Relaxed crystal structures

ThPt4Ga6 (P-6m2), relaxed in r2SCAN:
{"group": "P-6m2", "cell": {"a": 7.372, "c": 4.001}, "sites": [["Th", "1a", 0, 0, 0], ["Pt", "1c", "1/3", "2/3", 0], ["Pt", "3k", 0.8007, 0.1993, 0.5], ["Ga", "3j", 0.5328, 0.4672, 0], ["Ga", "3k", 0.1995, 0.8005, 0.5]]}

LaPd6Si4 (P-6m2), relaxed in r2SCAN:
{"group": "P-6m2", "cell": {"a": 7.074, "c": 4}, "sites": [["La", "1a", 0, 0, 0], ["Pd", "3j", 0.5335, 0.4665, 0], ["Pd", "3k", 0.2001, 0.7999, 0.5], ["Si", "1c", "1/3", "2/3", 0], ["Si", "3k", 0.7993, 0.2007, 0.5]]}

MgPd6Si4 (P-6m2), relaxed in r2SCAN:
{"group": "P-6m2", "cell": {"a": 7.297, "c": 3.56}, "sites": [["Mg", "1a", 0, 0, 0], ["Pd", "3j", 0.5349, 0.4651, 0], ["Pd", "3k", 0.1933, 0.8067, 0.5], ["Si", "1c", "1/3", "2/3", 0], ["Si", "3k", 0.8142, 0.1858, 0.5]]}

AcIr6Si4 (P-6m2), relaxed in r2SCAN:
{"group": "P-6m2", "cell": {"a": 7.058, "c": 3.896}, "sites": [["Ac", "1a", 0, 0, 0], ["Ir", "3j", 0.5324, 0.4676, 0], ["Ir", "3k", 0.2015, 0.7985, 0.5], ["Si", "1c", "1/3", "2/3", 0], ["Si", "3k", 0.7976, 0.2024, 0.5]]}

ScIr6Si4 (P-6m2), relaxed in r2SCAN:
{"group": "P-6m2", "cell": {"a": 6.975, "c": 3.756}, "sites": [["Sc", "1a", 0, 0, 0], ["Ir", "3j", 0.5334, 0.4666, 0], ["Ir", "3k", 0.1956, 0.8044, 0.5], ["Si", "1c", "1/3", "2/3", 0], ["Si", "3k", 0.8058, 0.1942, 0.5]]}

ZrPt4Ga6 (P-6m2), relaxed in r2SCAN:
{"group": "P-6m2", "cell": {"a": 7.377, "c": 3.84}, "sites": [["Zr", "1a", 0, 0, 0], ["Pt", "1c", "1/3", "2/3", 0], ["Pt", "3k", 0.8031, 0.1969, 0.5], ["Ga", "3j", 0.5316, 0.4684, 0], ["Ga", "3k", 0.1921, 0.8079, 0.5]]}

LaPd6Si4 (P-6m2), relaxed in LDA:
{"group": "P-6m2", "cell": {"a": 7.002, "c": 3.916}, "sites": [["La", "1a", 0, 0, 0], ["Pd", "3j", 0.5339, 0.4661, 0], ["Pd", "3k", 0.2003, 0.7997, 0.5], ["Si", "1c", "1/3", "2/3", 0], ["Si", "3k", 0.8019, 0.1981, 0.5]]}

ScPd6Si4 (P-6m2), relaxed in LDA:
{"group": "P-6m2", "cell": {"a": 7.051, "c": 3.668}, "sites": [["Sc", "1a", 0, 0, 0], ["Pd", "3j", 0.5345, 0.4655, 0], ["Pd", "3k", 0.1957, 0.8043, 0.5], ["Si", "1c", "1/3", "2/3", 0], ["Si", "3k", 0.8125, 0.1875, 0.5]]}
